Relaxed surfaces of Ge3N4 (P31c)

Miller indices refer to the conventional cell with roughly a = 8.2 Å, c = 5.9 Å. A slab's termination, or an adsorbate's site, needn't be the most stable one. Unless it was free, the lattice is the bulk crystal's, which may come from another functional.

A (10-10) slab with H added as an adsorbate (Ge12HN16, net moment 1 μB), relaxed in RPBE with the first 15 atoms held:
29
Lattice="6.0461 0 0 0 8.3587 0 0 0 21.1389" pbc="T T F"
N 3.951 0.023 5.59
N 5.714 5.744 5.604
N 4.294 3.001 5.882
Ge 4.532 6.872 6.279
Ge 5.48 4.157 6.43
Ge 4.208 1.413 6.727
Ge 1.23 0.405 7.836
N 2.768 1.303 8.018
N 5.791 1.356 7.988
N 0.375 4.179 8.113
N 4.393 6.545 8.188
N 1.37 7.111 8.515
Ge 6.039 5.875 8.802
Ge 6.039 2.735 9.236
Ge 3.016 6.914 9.402
Ge 3.069 1.734 9.797
N 4.417 2.948 10.133
N 1.384 2.304 10.45
N 3.319 0.033 10.584
N 2.679 5.502 10.597
N 5.752 5.587 10.631
Ge 4.236 4.584 11.146
Ge 1.166 5.64 11.828
Ge 1.459 2.807 12.233
Ge 2.403 8.258 12.18
N 1.253 7.158 12.862
N 2.539 1.553 13.008
N 0.997 4.264 13.058
H 2.496 1.544 14.03
